Relaxed structures from a DFT study of CH3C(C)CHC(C)CH3 adsorbed on Ru(0001) precovered with 2.0 CN per nm²

They can include metastable forms and reference structures, such as a clean host or a free molecule. Learned potentials proposed many of the starting structures, and made any amorphous part.

A slab (C9H7N2Ru64), relaxed in rev-vdW-DF2 with the first 32 atoms held:
82
Lattice="10.8425 0 0 -5.4212 9.3898 0 0 0 25" pbc="T T F"
Ru 0 1.565 6
Ru 2.711 1.565 6
Ru 5.421 1.565 6
Ru 8.132 1.565 6
Ru -1.355 3.912 6
Ru 1.355 3.912 6
Ru 4.066 3.912 6
Ru 6.777 3.912 6
Ru -2.711 6.26 6
Ru 0 6.26 6
Ru 2.711 6.26 6
Ru 5.421 6.26 6
Ru -4.066 8.607 6
Ru -1.355 8.607 6
Ru 1.355 8.607 6
Ru 4.066 8.607 6
Ru 1.355 0.783 8.138
Ru 4.066 0.783 8.138
Ru 6.777 0.783 8.138
Ru 9.487 0.783 8.138
Ru 0 3.13 8.138
Ru 2.711 3.13 8.138
Ru 5.421 3.13 8.138
Ru 8.132 3.13 8.138
Ru -1.355 5.477 8.138
Ru 1.355 5.477 8.138
Ru 4.066 5.477 8.138
Ru 6.777 5.477 8.138
Ru -2.711 7.825 8.138
Ru 0 7.825 8.138
Ru 2.711 7.825 8.138
Ru 5.421 7.825 8.138
Ru 4.079 3.912 10.245
Ru -1.354 8.606 10.248
Ru -0.002 1.571 10.252
Ru 2.723 1.57 10.284
Ru 5.428 1.574 10.264
Ru 8.135 1.557 10.271
Ru -1.35 3.918 10.269
Ru 1.353 3.916 10.287
Ru 6.773 3.911 10.27
Ru -2.699 6.259 10.274
Ru 0.011 6.255 10.283
Ru 2.727 6.26 10.251
Ru 5.434 6.268 10.264
Ru -4.056 8.607 10.268
Ru 1.368 8.598 10.271
Ru 4.065 8.597 10.264
Ru 1.34 0.762 12.334
Ru 6.81 0.783 12.323
Ru 8.083 3.134 12.321
Ru -1.369 5.441 12.327
Ru 6.795 5.475 12.321
Ru -2.736 7.77 12.342
Ru -0.015 7.813 12.346
Ru 5.448 7.803 12.316
Ru 9.454 0.729 12.366
Ru 4.072 0.78 12.359
Ru -0.034 3.138 12.383
Ru 2.687 3.096 12.385
Ru 5.471 3.092 12.411
Ru 1.299 5.45 12.427
Ru 4.12 5.492 12.431
Ru 2.702 7.878 12.396
C 2.779 6.338 13.641
C 4.151 3.908 13.656
C -0.045 1.767 13.804
C -1.401 8.809 13.783
N -1.49 7.663 14.248
N 0.055 0.623 14.268
C 3.149 3.478 14.579
C 1.922 5.742 14.611
C 2.017 4.332 14.819
H 4.186 1.7 15.23
H 0.993 7.582 15.246
H 1.224 3.894 15.438
C 3.346 2.331 15.542
H 2.443 1.705 15.614
C 1.11 6.548 15.591
H 0.11 6.119 15.746
H 3.562 2.733 16.546
H 1.637 6.564 16.56

A slab (C9H7N2Ru64), relaxed in rev-vdW-DF2 with the first 32 atoms held:
82
Lattice="10.8425 0 0 -5.4212 9.3898 0 0 0 25" pbc="T T F"
Ru 0 1.565 6
Ru 2.711 1.565 6
Ru 5.421 1.565 6
Ru 8.132 1.565 6
Ru -1.355 3.912 6
Ru 1.355 3.912 6
Ru 4.066 3.912 6
Ru 6.777 3.912 6
Ru -2.711 6.26 6
Ru 0 6.26 6
Ru 2.711 6.26 6
Ru 5.421 6.26 6
Ru -4.066 8.607 6
Ru -1.355 8.607 6
Ru 1.355 8.607 6
Ru 4.066 8.607 6
Ru 1.355 0.783 8.138
Ru 4.066 0.783 8.138
Ru 6.777 0.783 8.138
Ru 9.487 0.783 8.138
Ru 0 3.13 8.138
Ru 2.711 3.13 8.138
Ru 5.421 3.13 8.138
Ru 8.132 3.13 8.138
Ru -1.355 5.477 8.138
Ru 1.355 5.477 8.138
Ru 4.066 5.477 8.138
Ru 6.777 5.477 8.138
Ru -2.711 7.825 8.138
Ru 0 7.825 8.138
Ru 2.711 7.825 8.138
Ru 5.421 7.825 8.138
Ru 4.069 3.898 10.247
Ru 0.008 1.571 10.285
Ru 2.716 1.558 10.26
Ru 5.424 1.57 10.28
Ru 8.141 1.571 10.268
Ru -1.34 3.903 10.274
Ru 1.36 3.896 10.253
Ru 6.772 3.908 10.281
Ru 0.004 6.248 10.278
Ru 5.425 6.247 10.276
Ru -2.711 6.262 10.272
Ru 2.708 6.264 10.277
Ru -4.058 8.587 10.268
Ru -1.341 8.588 10.255
Ru 1.364 8.6 10.262
Ru 4.076 8.604 10.254
Ru 1.365 0.781 12.311
Ru 4.039 0.773 12.345
Ru 6.776 0.834 12.319
Ru 8.133 3.149 12.33
Ru -1.396 5.459 12.318
Ru 6.81 5.499 12.323
Ru 2.69 7.878 12.349
Ru 9.474 0.839 12.373
Ru -0.066 3.102 12.41
Ru 2.715 3.09 12.427
Ru 5.463 3.108 12.404
Ru 1.346 5.546 12.393
Ru 4.076 5.522 12.379
Ru -2.74 7.823 12.362
Ru 0.022 7.817 12.369
Ru 5.453 7.801 12.368
C 1.312 3.849 13.633
C 4.099 3.858 13.648
C -1.151 8.468 13.808
C 4.31 8.536 13.793
N -2.153 9.044 14.256
N 3.273 9.02 14.269
C 1.406 4.933 14.563
C 3.987 4.953 14.561
C 2.69 5.525 14.797
H -0.706 5.063 15.011
H 6.094 5.099 15.025
H 2.682 6.447 15.392
C 0.261 5.342 15.458
C 5.122 5.375 15.464
H 0.265 6.427 15.64
H 5.113 6.46 15.64
H 0.343 4.825 16.429
H 5.034 4.861 16.436

A slab (C9H7N2Ru64), relaxed in rev-vdW-DF2 with the first 32 atoms held:
82
Lattice="10.8425 0 0 -5.4212 9.3898 0 0 0 25" pbc="T T F"
Ru 0 1.565 6
Ru 2.711 1.565 6
Ru 5.421 1.565 6
Ru 8.132 1.565 6
Ru -1.355 3.912 6
Ru 1.355 3.912 6
Ru 4.066 3.912 6
Ru 6.777 3.912 6
Ru -2.711 6.26 6
Ru 0 6.26 6
Ru 2.711 6.26 6
Ru 5.421 6.26 6
Ru -4.066 8.607 6
Ru -1.355 8.607 6
Ru 1.355 8.607 6
Ru 4.066 8.607 6
Ru 1.355 0.783 8.138
Ru 4.066 0.783 8.138
Ru 6.777 0.783 8.138
Ru 9.487 0.783 8.138
Ru 0 3.13 8.138
Ru 2.711 3.13 8.138
Ru 5.421 3.13 8.138
Ru 8.132 3.13 8.138
Ru -1.355 5.477 8.138
Ru 1.355 5.477 8.138
Ru 4.066 5.477 8.138
Ru 6.777 5.477 8.138
Ru -2.711 7.825 8.138
Ru 0 7.825 8.138
Ru 2.711 7.825 8.138
Ru 5.421 7.825 8.138
Ru 1.377 8.609 10.247
Ru 0.016 1.575 10.255
Ru 2.711 1.558 10.272
Ru 5.438 1.55 10.28
Ru 8.126 1.56 10.278
Ru -1.35 3.914 10.262
Ru 1.366 3.917 10.279
Ru 4.07 3.915 10.275
Ru 6.772 3.908 10.268
Ru -0.002 6.25 10.277
Ru -2.705 6.26 10.255
Ru 2.728 6.256 10.252
Ru 5.415 6.261 10.284
Ru -4.046 8.613 10.266
Ru -1.342 8.611 10.274
Ru 4.071 8.612 10.261
Ru 4.033 0.802 12.322
Ru 9.506 0.763 12.345
Ru 2.744 3.101 12.319
Ru 5.406 3.109 12.331
Ru 8.091 3.099 12.321
Ru 5.42 7.833 12.312
Ru 1.375 0.752 12.365
Ru 6.78 0.825 12.41
Ru -0.001 3.146 12.367
Ru -1.387 5.424 12.355
Ru 1.298 5.432 12.394
Ru 4.126 5.426 12.406
Ru 6.737 5.431 12.371
Ru -0.04 7.811 12.377
Ru 2.745 7.844 12.429
Ru -2.703 7.858 12.368
C 2.789 6.242 13.63
C 1.393 8.656 13.652
C 0.023 1.808 13.813
C -2.767 6.506 13.794
N 0.017 0.649 14.253
N -2.679 5.358 14.258
C 1.806 5.786 14.566
C 0.501 8.013 14.565
C 0.657 6.605 14.809
H 4.745 0.38 15.027
H 2.739 3.881 14.995
H -0.135 6.14 15.411
C 2.026 4.585 15.454
C -0.435 8.788 15.463
H 1.082 4.055 15.649
H -1.372 8.239 15.635
H 2.451 4.909 16.419
H 0.049 8.964 16.44

A slab (C9H7N2Ru64), relaxed in rev-vdW-DF2 with the first 32 atoms held:
82
Lattice="10.8425 0 0 -5.4212 9.3898 0 0 0 25" pbc="T T F"
Ru 0 1.565 6
Ru 2.711 1.565 6
Ru 5.421 1.565 6
Ru 8.132 1.565 6
Ru -1.355 3.912 6
Ru 1.355 3.912 6
Ru 4.066 3.912 6
Ru 6.777 3.912 6
Ru -2.711 6.26 6
Ru 0 6.26 6
Ru 2.711 6.26 6
Ru 5.421 6.26 6
Ru -4.066 8.607 6
Ru -1.355 8.607 6
Ru 1.355 8.607 6
Ru 4.066 8.607 6
Ru 1.355 0.783 8.138
Ru 4.066 0.783 8.138
Ru 6.777 0.783 8.138
Ru 9.487 0.783 8.138
Ru 0 3.13 8.138
Ru 2.711 3.13 8.138
Ru 5.421 3.13 8.138
Ru 8.132 3.13 8.138
Ru -1.355 5.477 8.138
Ru 1.355 5.477 8.138
Ru 4.066 5.477 8.138
Ru 6.777 5.477 8.138
Ru -2.711 7.825 8.138
Ru 0 7.825 8.138
Ru 2.711 7.825 8.138
Ru 5.421 7.825 8.138
Ru 0.008 1.56 10.266
Ru 2.715 1.567 10.289
Ru 5.424 1.565 10.271
Ru 8.129 1.558 10.252
Ru -1.354 3.914 10.273
Ru 1.349 3.904 10.285
Ru 4.082 3.919 10.257
Ru 6.775 3.916 10.263
Ru -2.691 6.255 10.263
Ru 0.007 6.256 10.277
Ru 2.735 6.259 10.252
Ru 5.436 6.267 10.272
Ru -4.045 8.607 10.253
Ru -1.351 8.603 10.265
Ru 1.368 8.595 10.268
Ru 4.066 8.596 10.256
Ru 1.335 0.788 12.349
Ru 4.096 0.755 12.319
Ru 9.482 0.777 12.339
Ru -0.027 3.119 12.328
Ru -1.365 5.49 12.321
Ru 6.811 5.466 12.316
Ru -0.026 7.839 12.319
Ru 6.729 0.751 12.392
Ru 2.65 3.085 12.393
Ru 5.446 3.114 12.391
Ru 8.13 3.17 12.361
Ru 1.286 5.446 12.392
Ru 4.1 5.5 12.445
Ru -2.652 7.787 12.384
Ru 2.713 7.826 12.385
Ru 5.426 7.847 12.351
C 4.126 3.901 13.652
C 2.733 6.307 13.665
C 7.913 1.45 13.806
C -3.809 8.483 13.81
N 8.905 2.058 14.236
N -4.762 9.086 14.308
C 3.126 3.433 14.561
C 1.826 5.663 14.562
C 1.961 4.246 14.774
H 4.069 1.538 15.01
H 0.663 7.425 15.029
C 3.323 2.224 15.444
H 1.155 3.774 15.352
C 0.878 6.431 15.452
H 2.38 1.677 15.591
H -0.072 5.89 15.584
H 3.699 2.541 16.432
H 1.333 6.579 16.446

A slab (C9H7N2Ru64), relaxed in rev-vdW-DF2 with the first 32 atoms held:
82
Lattice="10.8425 0 0 -5.4212 9.3898 0 0 0 25" pbc="T T F"
Ru 0 1.565 6
Ru 2.711 1.565 6
Ru 5.421 1.565 6
Ru 8.132 1.565 6
Ru -1.355 3.912 6
Ru 1.355 3.912 6
Ru 4.066 3.912 6
Ru 6.777 3.912 6
Ru -2.711 6.26 6
Ru 0 6.26 6
Ru 2.711 6.26 6
Ru 5.421 6.26 6
Ru -4.066 8.607 6
Ru -1.355 8.607 6
Ru 1.355 8.607 6
Ru 4.066 8.607 6
Ru 1.355 0.783 8.138
Ru 4.066 0.783 8.138
Ru 6.777 0.783 8.138
Ru 9.487 0.783 8.138
Ru 0 3.13 8.138
Ru 2.711 3.13 8.138
Ru 5.421 3.13 8.138
Ru 8.132 3.13 8.138
Ru -1.355 5.477 8.138
Ru 1.355 5.477 8.138
Ru 4.066 5.477 8.138
Ru 6.777 5.477 8.138
Ru -2.711 7.825 8.138
Ru 0 7.825 8.138
Ru 2.711 7.825 8.138
Ru 5.421 7.825 8.138
Ru 4.08 3.914 10.247
Ru 0.004 1.566 10.254
Ru 2.721 1.567 10.281
Ru 5.422 1.568 10.283
Ru 8.128 1.559 10.273
Ru -1.352 3.908 10.254
Ru 1.352 3.914 10.277
Ru 6.772 3.91 10.272
Ru -2.687 6.258 10.255
Ru 0.011 6.258 10.28
Ru 2.73 6.263 10.253
Ru 5.43 6.264 10.269
Ru -4.042 8.615 10.275
Ru -1.354 8.607 10.274
Ru 1.37 8.597 10.272
Ru 4.064 8.601 10.275
Ru 4.064 0.742 12.323
Ru 6.777 0.768 12.329
Ru 8.079 3.104 12.321
Ru 6.776 5.499 12.346
Ru 5.429 7.826 12.313
Ru -0.004 7.865 12.321
Ru 9.446 0.741 12.364
Ru 1.365 0.763 12.351
Ru -0.036 3.131 12.368
Ru 2.677 3.098 12.375
Ru 5.47 3.102 12.403
Ru -1.335 5.449 12.371
Ru 1.296 5.448 12.396
Ru 4.102 5.486 12.43
Ru -2.709 7.838 12.358
Ru 2.698 7.879 12.404
C 4.133 3.9 13.647
C 2.746 6.322 13.637
C -0.039 1.768 13.799
C -2.485 6.152 13.809
N 0.061 0.63 14.273
N -3.479 6.73 14.268
C 3.138 3.456 14.574
C 1.869 5.703 14.585
C 2.017 4.307 14.852
H 4.074 1.555 15.01
H 0.681 7.466 14.996
C 3.333 2.241 15.452
H 1.235 3.863 15.479
C 0.937 6.502 15.465
H 2.39 1.694 15.599
H 0.006 5.951 15.664
H 3.712 2.55 16.441
H 1.429 6.72 16.428
